Relaxed structures from a DFT study of amorphous Ru65B35; melt-quenched

They can include metastable forms, forms that only their symmetry keeps from distorting, and reference structures, such as a clean host or a free molecule. Many lattices were held, and may come from another functional. Learned potentials proposed many of the starting structures, and made any amorphous part.

A cell of the glass (49 B and 91 Ru atoms), relaxed in PBEsol with its volume free:
140
Lattice="11.5625 0 0 0 11.5625 0 0 0 11.5625" pbc="T T T"
B 7.317 4.993 0.173
B 11.501 10.056 0.381
Ru 9.227 10.182 0.388
B 7.518 0.174 0.516
Ru 9.426 1.414 0.488
B 5.016 1.809 0.513
B 3.443 2.816 0.467
Ru 3.293 4.871 0.523
Ru 5.409 6.249 0.48
Ru 1.107 2.401 0.665
B 11.174 4.506 0.687
Ru 5.361 11.283 0.842
Ru 8.162 6.805 0.97
Ru 5.725 8.63 1.1
Ru 9.118 4.066 1.217
Ru 1.472 8.884 1.247
Ru 7.123 2.157 1.42
B 1.627 6.766 1.385
B 7.179 10.132 1.357
B 10.411 11.394 1.538
Ru 3.254 1.04 1.76
B 11.106 1.467 1.829
Ru 10.601 6.365 1.75
Ru 0.955 11.43 1.856
B 11.036 3.28 2.015
B 2.618 3.192 2.061
Ru 1.152 4.826 2.155
Ru 6.793 4.787 2.225
Ru 4.77 3.164 2.273
Ru 3.596 9.833 2.263
Ru 3.572 6.978 2.393
Ru 10.803 9.268 2.445
Ru 8.292 8.768 2.598
Ru 8.239 11.548 2.584
B 4.781 5.324 2.828
Ru 9.25 2.303 3.103
Ru 6.261 7.14 3.156
B 4.452 11.498 3.246
Ru 1.017 2.301 3.294
B 7.241 3.04 3.412
Ru 0.987 7.346 3.382
Ru 6.123 10.097 3.421
Ru 8.649 6.053 3.494
B 2.461 0.093 3.602
Ru 10.601 0.189 3.712
Ru 6.084 1.278 3.724
B 4.654 8.454 3.735
Ru 3.079 4.342 3.948
Ru 10.77 4.284 3.949
B 10.744 6.351 3.853
B 2.886 8.396 3.86
Ru 1.312 9.921 3.998
Ru 3.665 1.68 4.335
B 1.223 5.253 4.297
Ru 5.681 4.029 4.597
B 7.774 7.89 4.594
Ru 9.986 8.059 4.737
B 10.827 9.944 4.706
Ru 8.44 10.261 4.837
Ru 4.437 6.423 4.9
Ru 8.429 3.897 5.027
Ru 3.8 10.169 4.998
Ru 1.206 0.819 5.352
Ru 7.981 1.322 5.434
Ru 10.416 2.108 5.636
Ru 6.968 6.058 5.638
Ru 5.823 8.543 5.638
B 0.333 8.699 5.628
Ru 1.12 3.523 5.695
B 3.774 3.518 5.753
Ru 0.101 6.222 5.824
Ru 6.177 11.16 5.83
B 10.776 11.517 5.783
Ru 2.326 7.957 5.85
B 2.831 1.968 6.141
B 10.627 4.231 6.119
Ru 5.565 2.024 6.295
B 6.79 3.898 6.504
Ru 2.526 5.468 6.518
Ru 8.161 8.231 6.751
Ru 10.288 9.797 6.814
Ru 1.681 10.261 6.772
B 4.068 7.071 6.945
B 10.223 7.526 6.877
B 8.105 10.545 6.917
Ru 5.009 4.952 7.044
Ru 9.303 5.588 7.028
Ru 3.952 0.201 7.191
B 9.299 1.114 7.228
B 1.958 0.997 7.295
Ru 8.493 3.096 7.531
Ru 3.941 9.192 7.631
Ru 11.401 0.512 7.724
B 1.497 4.069 7.817
B 7.126 5.348 7.769
Ru 0.449 8.17 7.817
Ru 3.365 2.872 7.9
Ru 11.196 3.124 7.935
Ru 6.005 7.175 7.859
Ru 7.275 0.696 7.952
Ru 6.371 9.75 8.031
B 2.964 4.987 8.528
B 5.154 1.386 8.585
Ru 0.234 5.653 8.563
B 1.364 1.933 8.672
Ru 6.111 3.266 8.715
Ru 2.618 7.194 8.707
B 11.355 10.16 8.747
B 8.526 5.317 8.903
B 9.935 4.315 8.973
Ru 9.57 7.537 8.956
Ru 9.033 10.291 9.051
Ru 2.122 11.379 9.092
B 7.603 8.428 9.162
Ru 9.391 1.435 9.344
Ru 4.763 5.428 9.649
Ru 4.687 10.889 9.614
B 0.004 7.369 9.824
B 3.167 9.189 9.812
Ru 1.757 3.631 9.945
Ru 5.16 8.191 10.004
Ru 7.251 6.379 10.054
B 2.697 5.653 10.172
Ru 1.071 9.226 10.199
Ru 3.727 1.7 10.285
Ru 8.12 3.629 10.292
Ru 6.497 1.215 10.436
B 1.507 1.431 10.395
B 8.388 0.067 10.501
Ru 11.391 0.096 10.54
Ru 10.755 3.163 10.622
Ru 9.838 5.636 10.695
Ru 6.946 9.952 10.662
B 8.385 8.2 10.797
Ru 0.857 5.892 11.204
Ru 5.623 3.685 11.278
Ru 3.129 7.475 11.347
Ru 10.476 8.051 11.501
B 4.185 9.539 11.526
Ru 2.669 10.923 11.476

A cell of the glass (49 B and 91 Ru atoms), relaxed in PBEsol with its volume free:
140
Lattice="11.5679 0 0 0 11.5679 0 0 0 11.5679" pbc="T T T"
B 5.501 2.6 0.132
Ru 1.332 2.689 0.089
B 9.727 1.629 0.151
Ru 7.667 1.962 0.206
Ru 6.074 7.423 0.23
Ru 1.3 7.416 0.259
B 5.221 9.61 0.314
B 8.059 8.234 0.414
Ru 3.214 9.218 0.48
Ru 2.674 0.408 0.72
Ru 9.989 6.903 0.727
Ru 5.508 4.759 0.778
Ru 5.345 0.62 0.852
Ru 8.191 4.766 0.901
Ru 8.935 11.227 1.003
Ru 11.521 0.675 1.16
Ru 10.954 9.49 1.349
B 1.348 10.274 1.336
Ru 3.663 2.835 1.351
Ru 0.485 5.004 1.351
Ru 6.872 9.81 1.498
Ru 10.254 3.078 1.554
Ru 3.92 6.787 1.807
B 2.86 4.809 1.979
B 7.035 0.517 2.093
B 1.86 6.506 2.1
B 5.959 6.282 2.197
Ru 6.384 2.753 2.426
Ru 7.815 7.383 2.435
B 2.638 10.632 2.399
Ru 1.136 2.685 2.637
B 9.892 7.906 2.574
B 10.212 11.402 2.704
B 8.552 3.423 2.797
Ru 4.585 10.242 2.752
Ru 9.675 5.384 2.928
Ru 2.201 8.593 2.857
B 5.354 0.857 3.099
Ru 8.705 1.321 3.119
B 11.103 1.283 3.217
Ru 0.123 6.904 3.22
Ru 3.124 0.948 3.323
B 0.028 4.45 3.343
Ru 4.629 4.62 3.302
B 4.483 2.522 3.434
B 4.183 8.304 3.438
B 11.189 8.912 3.377
Ru 9.06 9.722 3.372
Ru 0.682 10.883 3.357
Ru 7.209 5.018 3.552
B 6.792 8.974 3.556
Ru 2.081 5.239 3.92
Ru 6.838 11.112 4.043
Ru 5.605 6.94 4.215
Ru 10.49 2.961 4.342
B 1.184 3.5 4.579
B 7.699 6.934 4.643
B 10.694 10.028 4.649
B 4.805 11.405 4.775
Ru 9.737 7.508 4.93
Ru 2.77 10.267 4.903
Ru 1.271 1.291 4.964
Ru 7.885 3.077 5.028
B 8.011 0.947 5.102
Ru 5.678 1.884 5.064
Ru 10.179 0.353 5.167
B 3.855 5.494 5.21
B 1.07 6.723 5.186
Ru 0.758 8.76 5.158
Ru 5.127 9.302 5.216
Ru 3.312 3.207 5.302
Ru 11.072 5.293 5.271
Ru 3.144 7.613 5.278
Ru 7.707 8.934 5.67
Ru 5.766 4.766 5.839
B 8.296 10.955 5.947
Ru 8.366 5.454 5.99
B 6.628 6.902 6.231
Ru 3.507 0.728 6.37
Ru 0.695 3.309 6.524
Ru 10.126 9.549 6.568
Ru 0.819 10.855 6.612
Ru 2.12 5.573 6.668
Ru 9.732 3.272 6.762
Ru 6.045 11.28 6.845
B 1.565 1.298 7.093
Ru 11.4 7.162 7.064
Ru 8.342 1.129 7.215
B 2.855 2.662 7.297
B 2.198 7.647 7.268
Ru 3.567 9.351 7.312
Ru 7.364 3.537 7.53
Ru 4.341 6.624 7.508
Ru 10.962 1.317 7.585
Ru 8.865 7.612 7.644
Ru 6.115 8.596 7.646
Ru 5.02 2.447 7.687
B 5.265 4.542 8.088
Ru 6.852 5.989 8.134
Ru 8.173 10.195 8.093
B 4.426 0.359 8.344
Ru 9.409 5.144 8.428
Ru 0.448 4.927 8.529
B 10.447 8.691 8.543
Ru 1.149 8.969 8.571
Ru 3.185 4.25 8.741
B 5.537 10.395 8.661
Ru 2.232 11.373 8.663
Ru 10.903 10.735 8.809
Ru 1.426 2.413 8.913
B 10.852 3.178 8.853
Ru 2.354 6.679 9.299
Ru 6.372 0.95 9.395
Ru 8.835 2.648 9.445
B 6.349 7.459 9.561
Ru 10.955 6.997 9.715
Ru 4.377 8.355 9.693
B 2.698 9.585 9.884
Ru 8.704 0.143 9.992
Ru 6.373 3.576 9.993
Ru 4.871 5.803 9.951
Ru 11.052 1.321 10.204
Ru 3.726 1.848 10.21
B 1.392 4.136 10.17
B 8.373 4.612 10.247
Ru 8.304 6.879 10.191
Ru 6.759 9.574 10.278
Ru 4.381 10.916 10.345
B 1.707 0.913 10.444
Ru 9.434 9.208 10.533
B 0.735 5.679 10.735
B 4.324 3.773 10.777
Ru 10.575 4.321 10.82
B 6.866 5.506 10.832
Ru 0.992 10.424 10.845
B 11.311 8.53 11.114
B 10.487 10.986 11.115
B 3.535 7.127 11.243
B 7.057 11.439 11.393
Ru 2.787 5.031 11.471

A cell of the glass (49 B and 91 Ru atoms), relaxed in PBEsol with its volume free:
140
Lattice="11.5699 0 0 0 11.5699 0 0 0 11.5699" pbc="T T T"
Ru 0.001 1.717 0.224
Ru 10.674 4.5 0.208
Ru 2.259 6.469 0.204
B 2.008 8.782 0.201
Ru 9.035 8.937 0.199
Ru 6.686 2.411 0.336
B 4.722 10.555 0.345
Ru 8.031 4.816 0.404
Ru 2.577 1.414 0.548
B 8.021 6.96 0.776
B 0.681 10.027 1.069
Ru 1.49 3.899 1.158
B 4.043 6.669 1.227
Ru 6.7 10.013 1.158
Ru 5.942 7.547 1.439
Ru 5.309 4.76 1.543
Ru 10.411 6.949 1.453
B 8.841 10.608 1.527
Ru 4.935 0.692 1.64
Ru 2.706 10.446 1.651
B 4.659 9.359 1.792
B 0.977 5.993 1.889
B 7.033 5.795 1.998
Ru 1.053 8.145 1.962
Ru 9.913 0.724 2.116
B 11.282 2.778 2.099
Ru 9.077 3.199 2.081
B 5.77 2.797 2.182
Ru 3.582 2.877 2.405
Ru 10.481 9.561 2.482
Ru 8.3 8.098 2.592
Ru 1.085 1.072 2.755
Ru 2.984 5.497 2.75
B 3.184 0.66 2.942
Ru 7.263 1.387 2.901
Ru 11.15 4.804 2.866
B 0.829 10.401 2.882
B 6.241 11.064 2.882
Ru 8.79 5.64 2.955
B 4.702 6.651 2.972
Ru 3.312 8.275 3.341
Ru 8.162 10.45 3.571
B 5.229 2.138 3.71
Ru 6.914 3.989 3.694
Ru 5.866 9.152 3.657
Ru 6.585 6.595 3.906
Ru 1.588 3.662 3.997
B 1.262 8.856 3.963
B 8.525 2.667 4.108
Ru 10.778 2.508 4.245
Ru 4.868 0.104 4.311
Ru 1.182 6.763 4.277
Ru 10.222 7.304 4.263
B 9.395 4.259 4.35
Ru 2.254 10.66 4.429
Ru 11.028 11.303 4.501
Ru 4.38 3.886 4.65
B 9.805 9.313 4.602
B 4.104 9.632 4.804
B 2.595 5.203 4.927
Ru 8.824 0.793 4.968
B 0.804 1.252 4.96
Ru 2.834 1.676 4.978
Ru 4.245 6.459 5.117
Ru 7.818 8.397 5.325
B 6.042 5.082 5.376
Ru 6.51 2.026 5.468
Ru 10.988 4.995 5.688
Ru 8.489 5.831 5.663
Ru 0.206 9.227 5.81
B 2.672 3.625 6.027
Ru 2.652 8.346 5.961
B 4.685 1.246 6.121
Ru 6.817 10.883 6.141
Ru 8.951 3.171 6.166
B 0.199 7.027 6.168
Ru 5.312 8.704 6.268
Ru 0.759 2.916 6.501
Ru 9.388 10.24 6.505
Ru 3.916 10.942 6.741
Ru 1.775 5.653 6.8
Ru 1.082 0.154 6.859
B 7.937 1.184 6.907
Ru 9.882 7.674 6.914
B 5.214 2.782 7.038
Ru 6.279 6.539 6.998
Ru 10.171 1.131 7.163
Ru 6.846 4.12 7.155
Ru 4.17 4.622 7.257
B 3.839 7.115 7.254
B 1.763 9.793 7.294
Ru 3.266 1.997 7.541
B 0.164 4.645 7.813
B 10.961 10.677 7.789
B 8.165 6.75 7.927
Ru 7.472 8.866 7.931
B 5.589 10.128 7.859
Ru 5.88 1 8.036
Ru 9.638 5.196 8.092
Ru 0.847 7.885 8.108
B 0.344 1.675 8.182
B 2.556 11.186 8.407
Ru 8.199 11.416 8.568
Ru 8.219 2.571 8.712
B 5.195 5.662 8.74
Ru 3.171 8.997 8.667
Ru 2.083 3.846 8.807
B 4.335 11.204 8.816
B 10.528 7.178 8.887
Ru 5.247 7.832 8.921
Ru 2.92 6.319 9.059
Ru 9.921 9.259 9.143
Ru 5.531 3.43 9.287
Ru 11.023 3.19 9.361
Ru 7.266 5.446 9.423
Ru 0.738 10.36 9.374
Ru 10.342 0.726 9.642
Ru 1.782 1.319 9.641
Ru 0.31 5.715 9.689
B 6.93 1.328 9.94
B 9.153 4.352 10.016
B 8.038 9.716 10.01
Ru 5.973 10.402 9.985
B 2.087 8.017 10.144
Ru 4.597 1.363 10.441
Ru 3.122 10.841 10.53
Ru 9.477 6.555 10.617
Ru 7.101 7.812 10.574
B 1.33 3.137 10.748
B 2.188 4.729 10.686
Ru 4.88 6.039 10.804
Ru 0.097 8.243 10.854
Ru 9.17 2.505 11.14
B 6.107 4.338 11.12
Ru 8.229 0.073 11.271
Ru 3.812 3.583 11.372
Ru 4.044 8.517 11.377
B 6.141 0.317 11.515
Ru 10.752 10.715 11.489
B 1.221 11.419 11.452
